Relaxed crystal structures

YScO2 (R-3m), relaxed in r2SCAN:
{"group": "R-3m", "cell": {"a": 3.211, "c": 16.773}, "sites": [["Y", "3a", 0, 0, 0], ["Sc", "3b", 0, 0, 0.5], ["O", "6c", 0, 0, 0.2342]]}

ScZrO2 (R-3m), relaxed in r2SCAN:
{"group": "R-3m", "cell": {"a": 3.323, "c": 18.28}, "sites": [["Sc", "3a", 0, 0, 0], ["Zr", "3b", 0, 0, 0.5], ["O", "6c", 0, 0, 0.3865]]}

YScO2 (R-3m), relaxed in r2SCAN:
{"group": "R-3m", "cell": {"a": 3.354, "c": 19.156}, "sites": [["Sc", "3a", 0, 0, 0], ["Y", "3b", 0, 0, 0.5], ["O", "6c", 0, 0, 0.385]]}

SrBeO2 (P3121), relaxed in r2SCAN:
{"group": "P3_121", "cell": {"a": 5.235, "c": 6.009}, "sites": [["Sr", "3a", 0.3505, 0, "1/3"], ["Be", "3b", 0.4418, 0, "5/6"], ["O", "6c", 0.1668, 0.7328, 0.9679]]}

LiScO2 (Pnma), relaxed in r2SCAN:
{"group": "Pnma", "cell": {"a": 10.239, "b": 3.105, "c": 5.097}, "sites": [["Li", "4c", 0.0855, 0.25, 0.0929], ["Sc", "4c", 0.3634, 0.25, 0.0631], ["O", "4c", 0.0175, 0.25, 0.7355], ["O", "4c", 0.2269, 0.25, 0.3609]]}
